Relaxed surfaces of SrLa2O4 (Fd-3m)

Miller indices refer to the conventional cell with roughly a = 10.4 Å. A slab's termination, or an adsorbate's site, needn't be the most stable one. Unless it was free, the lattice is the bulk crystal's, which may come from another functional.

A (100) slab (16 La, 32 O and 8 Sr atoms), relaxed in r2SCAN with the first 26 atoms held:
56
Lattice="7.2989 0 0 0 14.5978 0 0 0 25.9622" pbc="T T F"
O 1.62 1.825 11.546
O 5.678 1.825 11.546
O 1.62 9.124 11.546
O 5.678 9.124 11.546
La 0 0 11.691
La 0 3.649 11.691
La 0 7.299 11.691
La 0 10.948 11.691
O 1.62 5.474 11.835
O 5.678 5.474 11.835
O 1.62 12.773 11.835
O 5.678 12.773 11.835
Sr 3.649 1.825 12.981
Sr 3.649 9.124 12.981
O 0 3.854 14.127
O 0 7.095 14.127
O 0 11.153 14.127
O 0 14.393 14.127
La 1.825 5.474 14.271
La 5.474 5.474 14.271
La 1.825 12.773 14.271
La 5.474 12.773 14.271
O 3.649 3.854 14.416
O 3.649 7.095 14.416
O 3.649 11.153 14.416
O 3.649 14.393 14.416
Sr 1.291 12.788 8.612
O 3.242 14.592 9.04
O 3.303 10.91 9.058
La 5.383 1.744 9.208
La 1.841 1.872 9.187
La 1.844 9.075 9.184
La 5.379 9.208 9.206
O 0.013 0.094 9.284
O 7.166 3.106 9.341
O 3.681 3.252 9.272
O 3.683 7.696 9.279
O 0.035 10.856 9.297
O 7.174 7.84 9.352
Sr 3.7 5.471 10.357
Sr 3.773 12.767 10.524
Sr 0.097 8.966 15.5
Sr 7.283 1.856 15.607
O 2.225 5.609 16.617
O 5.067 5.571 16.602
O 2.143 1.826 16.733
O 5.122 1.814 16.746
O 2.004 12.654 16.694
O 5.266 12.793 16.693
La 3.628 0.122 16.767
La 3.653 3.635 16.772
La 3.613 7.291 16.784
O 2.083 9.243 16.838
La 3.676 10.88 16.76
O 5.666 9.749 16.999
Sr 7.194 11.637 17.381

A (311) slab (32 La, 64 O and 16 Sr atoms), relaxed in r2SCAN:
112
Lattice="12.642 0 0 4.214 13.9763 0 0 0 28.089" pbc="T T F"
La 7.588 7.235 7.882
O 8.466 5.417 8.532
O 9.335 8.225 8.603
O 7.485 1.431 8.774
O 3.299 8.575 8.782
O 1.252 1.503 8.9
O 2.27 4.977 8.977
O 4.426 12.027 9.059
O 11.844 11.226 9.212
La 3.982 6.441 9.317
Sr 13.569 9.366 9.273
Sr 11.689 2.054 9.365
La 3.149 2.789 9.414
La 5.111 9.89 9.395
La 6.336 13.392 9.445
La 12.413 13.504 9.355
La 10.52 6.302 9.482
O 6.244 7.624 9.59
Sr 7.369 3.513 9.781
Sr 9.711 10.342 9.853
O 5.019 4.285 10.056
O 7.232 11.148 10.104
O 3.86 0.725 10.236
O 10.357 0.272 10.309
O 11.547 4.291 10.288
O 12.422 7.404 10.335
La 13.691 5.355 10.95
O 14.366 10.542 11.1
La 15.84 12.335 11.071
O 3.155 6.536 11.446
O 2.256 3.352 11.528
O 9.704 6.522 11.585
O 4.636 10.24 11.575
O 5.328 13.409 11.598
O 11.797 13.519 11.646
O 8.593 3.122 11.937
Sr 7.374 7.369 11.953
Sr 5.268 0.372 12.139
O 10.638 9.936 12.056
La 4.263 4.486 12.385
La 12.625 11.315 12.438
La 6.497 11.438 12.408
La 9.416 0.888 12.523
La 10.579 4.362 12.581
La 11.588 7.809 12.663
Sr 2.989 8.75 12.674
Sr 1.134 1.565 12.841
O 12.57 5.629 13.111
O 14.556 12.744 13.146
O 11.343 2.222 13.288
O 6.248 5.641 13.252
O 5.249 2.525 13.376
O 7.414 9.397 13.377
O 8.421 12.507 13.427
O 13.333 9.141 13.501
La 7.348 3.552 13.971
La 9.508 10.425 14.118
O 3.523 4.835 14.588
O 8.435 1.469 14.662
O 9.442 4.58 14.712
O 11.607 11.451 14.713
O 10.608 8.335 14.837
O 5.513 11.755 14.801
O 2.3 1.233 14.943
O 4.286 8.347 14.978
Sr 15.722 12.411 15.248
Sr 13.867 5.226 15.415
La 5.268 6.168 15.426
La 6.277 9.614 15.508
La 7.44 13.088 15.566
La 10.359 2.538 15.681
La 4.231 2.661 15.651
La 12.593 9.49 15.704
O 6.218 4.04 16.033
Sr 11.588 13.604 15.95
Sr 9.482 6.607 16.136
O 8.263 10.854 16.152
O 5.059 0.457 16.443
O 11.528 0.567 16.491
O 12.22 3.736 16.514
O 7.152 7.455 16.504
O 13.701 7.44 16.643
O 14.6 10.624 16.561
La 1.016 1.641 17.018
O 2.49 3.434 16.989
La 3.165 8.621 17.139
O 4.434 6.572 17.754
O 5.309 9.685 17.801
O 6.499 13.704 17.78
O 12.996 13.252 17.853
O 9.624 2.829 17.985
O 11.837 9.691 18.033
Sr 7.145 3.635 18.236
Sr 9.487 10.463 18.308
O 10.612 6.352 18.499
La 10.52 0.584 18.644
La 6.336 7.675 18.607
La 4.443 0.472 18.734
La 11.745 4.086 18.694
La 13.707 11.187 18.675
Sr 5.167 11.922 18.724
Sr 3.287 4.61 18.816
La 12.874 7.535 18.772
O 5.012 2.75 18.877
O 12.43 1.949 19.03
O 14.586 9 19.112
O 15.605 12.473 19.189
O 13.557 5.401 19.307
O 9.371 12.545 19.315
O 7.521 5.751 19.486
O 8.39 8.559 19.557
La 9.268 6.742 20.207

A (100) slab (8 La, 16 O and 4 Sr atoms), relaxed in r2SCAN with the first 14 atoms held:
28
Lattice="7.2989 0 0 0 7.2989 0 0 0 24.8164" pbc="T T F"
Sr 1.825 3.649 10.401
O 5.474 1.62 11.546
O 5.474 5.678 11.546
La 0 0 11.691
La 3.649 0 11.691
O 1.825 1.62 11.835
O 1.825 5.678 11.835
Sr 5.474 3.649 12.981
O 0.204 0 14.127
O 3.445 0 14.127
La 1.825 1.825 14.271
La 1.825 5.474 14.271
O 0.204 3.649 14.416
O 3.445 3.649 14.416
Sr 1.825 0 8.169
O 3.882 0 9.146
O 7.067 0 9.146
O 3.931 3.649 9.116
O 7.017 3.649 9.116
La 5.474 1.919 9.231
La 5.474 5.38 9.231
Sr 5.474 0 15.685
O 1.825 2.2 16.536
O 1.825 5.099 16.536
O 5.474 2.151 16.719
O 5.474 5.148 16.719
La 3.693 3.649 16.8
La 7.255 3.649 16.8

A (111) slab (16 La, 32 O and 8 Sr atoms), relaxed in r2SCAN with the first 22 atoms held:
56
Lattice="7.2989 0 0 0 12.642 0 0 0 27.559" pbc="T T F"
O 5.474 3.161 12.039
O 1.825 9.482 12.039
O 0.204 0.118 12.206
O 3.445 0.118 12.206
O 1.825 2.925 12.206
O 3.854 6.439 12.206
O 7.095 6.439 12.206
O 5.474 9.246 12.206
Sr 1.825 5.268 13.035
Sr 5.474 11.589 13.035
La 1.825 1.054 13.78
La 5.474 7.375 13.78
Sr 5.474 3.161 14.524
Sr 1.825 9.482 14.524
O 0.204 1.989 15.353
O 3.445 1.989 15.353
O 5.474 5.503 15.353
O 3.854 8.31 15.353
O 7.095 8.31 15.353
O 1.825 11.824 15.353
O 1.825 5.268 15.52
O 5.474 11.589 15.52
La 5.474 3.185 7.915
Sr 5.474 11.572 8.788
O 5.474 1.395 9.128
Sr 1.825 5.204 9.135
O 3.94 4.019 9.161
O 7.009 4.019 9.161
O 0.008 10.579 9.617
O 3.641 10.579 9.617
O 1.825 1.2 9.749
O 1.825 7.328 9.709
O 5.474 7.268 9.708
La 0.003 8.484 10.698
La 3.646 8.484 10.698
La 1.825 11.527 10.689
La 0.009 2.018 10.868
La 3.641 2.018 10.868
La 5.474 5.354 10.871
La 1.825 3.074 16.688
La 3.658 6.41 16.691
La 7.29 6.41 16.691
La 5.474 9.543 16.87
La 3.653 12.586 16.861
La 7.295 12.586 16.861
O 5.474 1.1 17.85
O 5.474 7.228 17.81
O 1.825 1.16 17.851
O 3.658 10.491 17.942
O 7.291 10.491 17.942
Sr 5.474 3.224 18.424
O 0.29 4.409 18.398
O 3.359 4.409 18.398
O 1.825 7.033 18.431
Sr 1.825 9.499 18.771
La 1.825 5.243 19.644

A (211) slab (20 La, 40 O and 10 Sr atoms), relaxed in r2SCAN with the first 22 atoms held:
70
Lattice="7.2989 0 0 0 17.8785 0 0 0 26.175" pbc="T T F"
O 1.825 16.305 11.798
Sr 5.474 0.745 12.034
La 1.825 2.98 12.034
Sr 5.474 5.215 12.034
O 5.474 7.7 12.034
La 5.474 11.919 12.034
O 5.474 16.138 12.034
O 1.825 7.533 12.27
O 3.854 13.492 12.97
O 7.095 13.492 12.97
La 0 8.939 13.088
La 3.649 8.939 13.088
O 0.204 4.386 13.205
O 3.445 4.386 13.205
O 5.474 10.346 13.905
O 1.825 1.74 14.141
La 1.825 5.96 14.141
O 1.825 10.179 14.141
Sr 1.825 12.664 14.141
La 5.474 14.899 14.141
Sr 1.825 17.134 14.141
O 5.474 1.573 14.377
La 1.825 14.953 7.857
O 5.474 1.751 8
O 1.825 1.652 8.259
Sr 5.474 17.407 8.445
O 0.269 16.213 8.76
O 3.38 16.213 8.76
La 3.701 2.999 8.889
La 7.247 2.999 8.889
O 0.222 8.211 9.209
O 3.428 8.211 9.209
O 1.825 13.83 9.619
La 1.825 0.058 9.898
O 5.474 4.145 9.865
O 1.825 4.163 9.905
La 5.474 8.772 9.901
Sr 1.825 9.95 9.855
Sr 1.825 6.664 9.957
O 5.474 13.677 10.33
O 0.137 1.477 10.728
O 3.512 1.477 10.728
La 0.007 14.839 11.02
La 3.642 14.839 11.02
O 3.856 10.372 11.252
O 7.092 10.372 11.252
O 0.223 7.652 15.203
O 3.427 7.652 15.203
La 0.004 3.014 15.315
La 3.645 3.014 15.315
O 3.78 16.141 15.295
O 7.168 16.141 15.295
O 1.825 4.445 15.839
O 5.474 4.379 15.889
Sr 5.474 6.61 15.959
La 1.825 9.013 16.182
Sr 5.474 11.184 16.193
La 5.474 0.133 16.33
O 5.474 13.61 16.293
O 1.825 13.335 16.627
O 0.007 1.286 16.97
O 3.642 1.286 16.97
La 0.003 15.027 17.246
La 3.647 15.027 17.246
O 0.312 10.557 17.371
O 3.338 10.557 17.371
O 5.474 16.147 17.975
Sr 1.825 0.587 18.162
La 1.825 11.81 18.204
O 1.825 16.062 18.21
